Relaxed structures from a DFT study of interstitial C near the interface of SiO2 on the polar faces of 4H-SiC

They can include metastable forms and reference structures, such as a clean host or a free molecule. Learned potentials proposed many of the starting structures, and made any amorphous part.

A periodic cell (C183H16O126Si240, charge +1, net moment 1 μB), relaxed in HSE06:
565
Lattice="10.6704 11.089 0 -11.524 11.089 0 -0.8096 0.6209 25.9901" pbc="T T T"
C 4.063 4.634 0.512
C 3.636 15.723 0.51
C -7.926 7.624 0.634
C 3.172 7.624 0.634
C -6.588 12.723 0.65
C 0.973 5.3 0.731
C -4.938 6.862 0.709
C 6.158 6.865 0.707
C -2.818 9.027 0.707
C 8.276 9.032 0.71
C -3.554 12.133 0.731
C 7.539 12.135 0.742
C 4.511 12.722 0.658
C 0.547 16.389 0.728
C 1.888 2.381 0.766
C -1.081 3.052 0.802
C -1.909 6.067 0.816
C 0.188 8.287 0.815
C -5.788 9.816 0.784
C 5.309 9.817 0.791
C -8.778 10.561 0.763
C 2.323 10.558 0.769
C -0.666 11.198 0.772
C 10.426 11.203 0.776
C 1.466 13.469 0.769
C -1.504 14.139 0.794
C -4.487 14.98 0.777
C 6.608 14.979 0.789
C -2.335 17.159 0.804
C -0.242 19.38 0.809
Si 2.755 5.853 1.174
Si -7.895 13.987 1.233
Si 3.205 13.987 1.24
Si 2.329 16.941 1.175
Si -6.217 8.085 1.333
Si 4.879 8.086 1.337
Si -4.058 10.324 1.268
Si 7.037 10.327 1.279
Si -4.922 13.265 1.343
Si -5.783 16.22 1.292
Si 5.312 16.218 1.298
Si 1.47 19.908 1.345
Si 0.608 3.579 1.392
Si -2.358 4.319 1.4
Si -0.222 6.583 1.446
Si -3.24 7.32 1.355
Si 1.899 8.817 1.351
Si -1.111 9.497 1.382
Si -7.061 11.043 1.358
Si 4.038 11.043 1.369
Si 1.038 11.749 1.387
Si -10.064 11.75 1.384
Si 6.173 13.264 1.36
Si 0.186 14.668 1.388
Si -2.781 15.412 1.383
Si -0.649 17.675 1.437
Si -3.667 18.411 1.35
Si -1.54 20.59 1.382
Si -1.883 12.45 1.494
Si 9.208 12.454 1.508
C 2.754 5.844 3.126
C 2.329 16.933 3.127
C -3.218 7.319 3.238
C -6.214 8.071 3.216
C 4.881 8.072 3.221
C 1.91 8.804 3.239
C -4.056 10.31 3.186
C 7.038 10.313 3.198
C -7.059 11.035 3.236
C 4.04 11.035 3.248
C -4.92 13.242 3.228
C 6.171 13.24 3.245
C -7.902 13.988 3.159
C 3.199 13.987 3.167
C -5.791 16.204 3.191
C 5.304 16.201 3.2
C -3.644 18.409 3.235
C 1.48 19.895 3.232
C 0.621 3.608 3.269
C -2.359 4.357 3.272
C -0.217 6.57 3.299
C -1.093 9.519 3.264
C -10.054 11.757 3.263
C 1.05 11.755 3.265
C -1.909 12.472 3.325
C 9.179 12.477 3.342
C 0.2 14.698 3.265
C -2.779 15.454 3.252
C -0.643 17.664 3.29
C -1.521 20.611 3.265
Si 2.342 4.129 3.813
Si 4.451 6.342 3.821
Si -4.502 8.572 3.832
Si 6.595 8.572 3.835
Si -5.346 11.515 3.84
Si -8.338 12.267 3.843
Si -6.21 14.48 3.822
Si 4.887 14.477 3.845
Si 1.921 15.215 3.82
Si -4.082 16.685 3.847
Si 4.025 17.431 3.823
Si 1.076 18.162 3.848
Si 0.213 1.895 3.924
Si -0.65 4.843 3.896
Si -3.657 5.595 3.856
Si 1.501 7.071 3.855
Si -1.513 7.803 3.89
Si -7.488 9.303 3.852
Si 3.61 9.307 3.867
Si 0.623 10.025 3.881
Si -2.366 10.75 3.894
Si 8.728 10.75 3.902
Si 5.748 11.518 3.864
Si 2.764 12.268 3.857
Si -0.206 12.984 3.915
Si -3.204 13.727 3.857
Si 7.874 13.722 3.895
Si -1.07 15.936 3.884
Si -1.939 18.894 3.887
Si 0.195 21.115 3.88
C 2.341 4.13 5.724
C -3.653 5.597 5.749
C 4.455 6.343 5.728
C -4.505 8.568 5.735
C 6.592 8.565 5.736
C -7.488 9.295 5.744
C -5.346 11.507 5.73
C -8.339 12.261 5.746
C -3.187 13.732 5.723
C -6.204 14.473 5.72
C 4.891 14.471 5.746
C 1.926 15.217 5.732
C -4.078 16.684 5.742
C 4.032 17.435 5.729
C 1.073 18.165 5.745
C 0.204 1.896 5.801
C -0.652 4.848 5.776
C 1.497 7.071 5.753
C -1.51 7.807 5.774
C 3.61 9.303 5.762
C 0.625 10.028 5.777
C -2.37 10.756 5.777
C 8.726 10.754 5.783
C 5.747 11.505 5.756
C 2.765 12.262 5.76
C -0.211 12.987 5.788
C 7.873 13.721 5.775
C -1.068 15.944 5.762
C -1.936 18.897 5.771
C 0.198 21.12 5.778
Si -7.06 11.013 6.342
Si -4.889 13.242 6.285
Si -7.914 13.989 6.344
Si -5.793 16.2 6.35
Si 0.642 3.628 6.381
Si -2.368 4.361 6.373
Si 2.766 5.842 6.384
Si -0.213 6.577 6.372
Si -3.231 7.328 6.361
Si -6.208 8.068 6.368
Si 4.887 8.066 6.368
Si 1.911 8.797 6.389
Si -1.083 9.531 6.396
Si -4.08 10.279 6.386
Si 7.017 10.277 6.395
Si 4.042 11.025 6.389
Si -10.039 11.757 6.403
Si 1.065 11.756 6.398
Si -1.927 12.487 6.365
Si 9.153 12.483 6.387
Si 6.161 13.226 6.377
Si 3.192 13.982 6.384
Si 0.224 14.72 6.371
Si -2.779 15.456 6.351
Si 5.306 16.201 6.359
Si 2.342 16.934 6.379
Si -0.635 17.67 6.363
Si -3.657 18.417 6.357
Si 1.485 19.886 6.384
Si -1.511 20.621 6.398
C -4.852 13.244 8.131
C -5.37 5.116 8.243
C -0.211 6.581 8.249
C -3.236 7.337 8.239
C -7.062 11.014 8.241
C -1.924 12.484 8.241
C -7.904 13.971 8.248
C -2.77 15.456 8.232
C -5.799 16.197 8.243
C -0.629 17.676 8.24
C -3.662 18.421 8.235
C 0.652 3.626 8.264
C -2.365 4.36 8.252
C 2.764 5.83 8.29
C -6.21 8.075 8.272
C 4.886 8.061 8.266
C -9.184 8.801 8.279
C 1.909 8.793 8.282
C -1.085 9.536 8.282
C -4.086 10.286 8.289
C 7.014 10.279 8.287
C 4.039 11.02 8.286
C -10.042 11.76 8.305
C 1.063 11.758 8.288
C 9.151 12.48 8.261
C 6.156 13.216 8.26
C 3.192 13.976 8.283
C 0.23 14.72 8.25
C 2.337 16.934 8.278
C -1.511 20.625 8.285
Si -6.544 12.755 8.645
Si -1.059 3.107 8.849
Si -1.936 6.117 8.825
Si -1.467 14.198 8.834
Si 6.563 14.948 8.834
Si -4.505 14.961 8.792
Si -2.351 17.212 8.812
Si 1.052 5.345 8.915
Si -4.934 6.835 8.888
Si -7.907 7.567 8.916
Si 3.19 7.56 8.917
Si 0.198 8.3 8.9
Si -2.801 9.049 8.901
Si -5.797 9.799 8.925
Si 5.309 9.782 8.92
Si -8.762 10.524 8.912
Si 2.338 10.52 8.913
Si -11.765 11.266 8.912
Si -0.65 11.266 8.898
Si -3.623 12.014 8.877
Si 7.446 12.007 8.915
Si 4.458 12.74 8.938
Si -9.606 13.489 8.925
Si 1.492 13.49 8.918
Si -7.488 15.677 8.924
Si 3.609 15.698 8.915
Si 0.632 16.437 8.905
Si -5.36 17.919 8.884
Si -0.226 19.391 8.898
Si -3.229 20.135 8.901
C -6.242 12.84 10.419
C -1.072 3.094 10.711
C -1.944 6.125 10.674
C -1.457 14.186 10.698
C 6.544 14.937 10.684
C -4.497 14.984 10.653
C -2.355 17.223 10.663
C 1.04 5.342 10.829
C -4.938 6.832 10.787
C -7.912 7.562 10.827
C 3.187 7.563 10.825
C 0.187 8.295 10.791
C -2.816 9.054 10.797
C 5.305 9.779 10.825
C -8.828 10.484 10.814
C 2.332 10.52 10.801
C -0.651 11.269 10.79
C -3.593 12.01 10.805
C 7.441 12.009 10.825
C -9.674 13.501 10.849
C 1.485 13.496 10.825
C 3.607 15.696 10.822
C 0.624 16.431 10.815
C -5.369 17.911 10.782
C -0.252 19.372 10.79
C -3.24 20.13 10.796
C -1.114 22.359 10.806
C -5.821 9.802 10.853
C 4.45 12.736 10.866
C -7.502 15.668 10.856
Si -2.385 4.36 11.094
Si -2.753 15.469 11.079
Si -5.335 5.09 11.389
Si -0.27 6.566 11.402
Si -3.223 7.303 11.389
Si 1.89 8.801 11.419
Si -1.089 9.544 11.393
Si -4.087 10.29 11.445
Si 7.011 10.277 11.44
Si -10.088 11.754 11.429
Si 1.056 11.762 11.404
Si -1.891 12.514 11.447
C -7.128 12.606 11.351
Si -4.713 13.333 11.445
Si -5.757 16.179 11.391
Si -0.688 17.645 11.395
Si -3.65 18.385 11.383
Si 1.432 19.844 11.433
Si -1.527 20.624 11.397
Si -1.53 1.424 11.458
Si 0.548 3.637 11.472
Si 2.745 5.855 11.471
Si -6.205 8.043 11.479
Si 4.895 8.059 11.465
Si 4.022 10.996 11.48
Si 6.171 13.252 11.45
Si 3.174 13.987 11.499
Si 0.187 14.71 11.451
Si 2.334 16.923 11.456
Si -7.204 10.783 11.661
Si -8.133 14.115 11.711
C -2.373 4.34 12.817
C -2.795 15.417 12.803
C -5.291 5.075 13.268
C -0.299 6.534 13.303
C -3.209 7.269 13.283
C 1.869 8.801 13.29
C -1.091 9.559 13.261
C -4.089 10.28 13.329
C 7.009 10.274 13.328
C -10.059 11.761 13.286
C 1.044 11.766 13.26
C -4.941 13.261 13.346
C -5.719 16.167 13.266
C -0.727 17.608 13.296
C -3.634 18.35 13.277
C 1.432 19.863 13.313
C -1.521 20.639 13.264
C -1.53 1.448 13.433
C 0.534 3.628 13.428
C 2.761 5.863 13.38
C -6.193 8.039 13.423
C 4.909 8.052 13.405
C 4.014 10.978 13.403
C -1.947 12.538 13.424
C 6.185 13.262 13.38
C 0.13 14.71 13.402
C 2.346 16.936 13.359
C -7.116 10.908 13.535
C 3.149 14.005 13.46
C -8.012 14.053 13.615
Si -3.477 5.435 13.793
Si -1.515 7.817 13.847
Si -1.338 15.871 13.837
Si -3.895 16.521 13.784
Si -1.941 18.894 13.845
Si -2.757 2.881 13.875
Si -0.93 4.798 13.856
Si -6.555 6.279 13.93
Si 4.54 6.301 13.927
Si 1.402 7.088 13.906
Si -10.499 10.03 13.899
Si 0.609 10.05 13.883
Si -2.374 10.772 13.929
Si 8.714 10.768 13.932
Si -3.171 13.966 13.873
Si 0.976 18.134 13.907
Si 0.2 1.869 14.01
Si -4.445 8.518 13.965
Si 6.654 8.522 13.96
Si 3.547 9.217 14.034
Si -5.366 11.499 13.98
Si 5.735 11.516 13.971
Si -8.398 12.223 14.038
Si 2.728 12.232 13.961
Si -0.205 12.96 13.991
Si -6.192 14.52 13.985
Si 4.913 14.496 13.961
Si 1.812 15.274 14.043
Si 2.178 4.235 14.126
Si -7.571 9.154 14.11
C -2.401 4.408 15.135
C -2.819 15.486 15.123
H 1.244 7.172 15.353
H 0.82 18.191 15.356
O 4.786 6.154 15.549
O -1.573 7.948 15.475
O -10.458 10.198 15.542
O 0.658 10.219 15.525
O -1.996 19.021 15.473
O -6.33 6.141 15.557
O -4.118 8.567 15.591
O 6.985 8.551 15.588
O 3.315 8.943 15.648
O -2.374 10.514 15.556
O 8.726 10.501 15.56
O 5.633 11.533 15.586
O -5.444 11.589 15.587
O 2.517 12.114 15.589
O -0.006 12.749 15.648
O -5.972 14.725 15.603
O 5.079 14.709 15.589
O 0.4 1.644 15.666
O 1.858 4.552 15.711
O -7.817 8.865 15.704
O -8.61 12.094 15.655
O 1.548 15.558 15.656
Si -2.622 9.006 16.129
Si -3.046 20.081 16.129
H -2.421 4.448 16.22
Si 1.093 11.635 16.219
H -2.841 15.519 16.208
Si -10.043 11.609 16.256
Si -6.358 16.001 16.529
Si 4.739 15.984 16.526
H -0.719 1.793 17.097
Si 2.361 5.165 17.133
O 2.438 6.773 17.111
Si 3.071 8.267 17.118
H -1.125 12.878 17.102
Si 1.949 16.182 17.106
O 1.979 17.797 17.135
Si -8.057 8.197 17.175
Si -5.315 11.848 17.164
Si 5.786 11.843 17.152
O 7.015 12.871 17.328
O -4.077 12.858 17.35
O -7.689 15.637 17.361
O 3.432 15.624 17.402
O -4.852 5.272 17.658
O -2.361 8.951 17.694
O 4.452 12.553 17.747
O -5.294 16.375 17.673
O -2.78 20.025 17.694
O -6.594 8.158 17.84
O 4.53 8.203 17.787
O -5.076 10.395 17.847
O -9.917 11.463 17.849
O 1.21 11.506 17.819
O -6.647 12.567 17.751
O 6.064 10.413 17.871
O -1.092 1.564 17.956
O -1.507 12.646 17.956
O -9.05 9.067 18.107
O 2.078 9.122 18.062
O 1.054 15.621 18.326
O 1.498 4.629 18.385
Si -2.917 13.25 18.402
Si 8.165 13.256 18.395
O -2.402 3.79 18.517
O -2.824 14.873 18.512
Si 5.568 9.078 18.646
O -2.165 6.488 18.718
Si -5.545 9.066 18.654
O -2.591 17.569 18.72
Si -2.721 7.996 18.943
Si 1.469 10.338 18.942
Si -3.149 19.075 18.945
O -4.33 8.082 19.049
Si -9.645 10.299 18.972
O -4.759 19.162 19.044
Si -6.997 13.313 19.152
Si 4.12 13.301 19.152
Si -5.239 5.037 19.256
O -8.56 13.696 19.274
O 2.558 13.675 19.298
Si -5.667 16.134 19.273
O -6.08 14.587 19.429
O 5.043 14.573 19.422
Si -2.42 5.082 19.495
Si -2.841 16.162 19.495
Si 1.873 3.714 19.683
O 0.061 10.031 19.657
Si 1.445 14.774 19.665
H -6.713 17.037 19.746
H 4.378 17.02 19.724
O -0.383 21.095 19.684
O -3.346 12.551 19.794
O 7.736 12.554 19.787
O -6.246 9.567 20.002
O 4.846 9.553 19.993
O -3.896 5.239 20.136
O -4.316 16.314 20.143
O 0.515 3.013 20.208
O -8.604 10.652 20.18
O 2.503 10.674 20.163
O 0.094 14.074 20.214
O -2.058 8.609 20.265
O 4.542 12.246 20.288
O -6.59 12.257 20.291
O -2.502 19.683 20.278
O -1.743 15.936 20.648
O -1.33 4.857 20.657
Si -7.055 10.77 20.685
Si 4.051 10.767 20.676
Si -1.008 9.696 20.82
Si -1.459 20.774 20.841
O 2.44 4.638 20.914
O 1.996 15.743 20.87
Si -0.531 3.606 21.307
O -1.845 10.984 21.325
O 9.229 10.979 21.326
Si -2.85 12.255 21.295
Si 8.233 12.258 21.288
Si -0.947 14.686 21.307
O -1.572 2.466 21.744
O 1.056 6.694 21.77
O -1.995 13.557 21.755
O 0.633 17.792 21.762
O -0.236 9.012 22.067
O -0.686 20.1 22.092
Si 1.648 5.243 22.197
O -6.585 10.687 22.232
O 4.511 10.679 22.227
O -4.177 12.022 22.211
O 6.911 12.029 22.211
Si 1.228 16.338 22.174
O 0.397 4.224 22.503
O -0.016 15.315 22.494
Si 0.198 7.636 22.766
Si -0.23 18.72 22.768
Si -5.473 11.529 23.073
Si 5.617 11.527 23.07
O -1.122 6.795 23.225
O -1.545 17.868 23.216
O 2.523 5.502 23.532
O 2.114 16.587 23.506
O -6.293 12.664 23.847
O 4.795 12.657 23.847
O 1.147 7.927 24.05
O -2.266 4.465 24.129
O -2.689 15.549 24.123
O 0.722 19.004 24.052
O -7.41 14.791 24.234
O 3.693 14.789 24.241
O -1.337 2.037 24.338
O -6.019 5.994 24.323
O -7.16 8.186 24.284
O -4.419 8.247 24.297
O 3.936 8.185 24.281
O -8.719 10.115 24.344
O -4.929 10.651 24.303
O 6.163 10.652 24.301
O 0.006 11.241 24.348
O -11.099 11.253 24.348
O -1.752 13.12 24.337
O -6.448 17.084 24.323
O -4.845 19.338 24.299
O 2.39 10.12 24.35
O -2.383 10.378 24.352
O -8.894 12.67 24.375
O 2.199 12.675 24.385
O -2.814 21.472 24.355
Si -1.504 5.879 24.492
Si -1.927 16.962 24.488
Si -7.844 16.265 24.618
Si 3.255 16.264 24.612
Si -5.777 7.515 24.831
Si 5.319 7.517 24.83
Si -8.656 8.562 24.774
Si 2.443 8.566 24.774
Si -3.778 9.673 24.843
Si 7.315 9.677 24.845
Si -7.444 13.295 24.756
Si 3.653 13.294 24.764
Si -9.598 11.323 24.911
Si 1.504 11.322 24.917
Si -1.458 11.625 24.901
Si 9.632 11.633 24.903
Si -2.299 3.125 25.068
Si -2.717 14.209 25.061
O -0.097 5.666 25.312
O -4.065 13.229 25.348
O -0.521 16.752 25.309
O -2.538 6.767 25.376
O 7.024 13.233 25.359
O -2.958 17.86 25.365
H 0.993 3.011 25.663
H -0.64 8.86 25.711
H -6.629 10.445 25.682
H 4.469 10.449 25.689
H 0.576 14.097 25.665
H -5.268 15.592 25.672
H 5.829 15.587 25.685
H -1.074 19.958 25.705
